Relaxed crystal structures

Mg6Zn7 (R-3m), relaxed in r2SCAN:
{"group": "R-3m", "cell": {"a": 5.149, "c": 29.175}, "sites": [["Mg", "6c", 0, 0, 0.1665], ["Mg", "6c", 0, 0, 0.3493], ["Mg", "6c", 0, 0, 0.4514], ["Zn", "3a", 0, 0, 0], ["Zn", "18h", 0.1653, 0.8347, 0.7408]]}
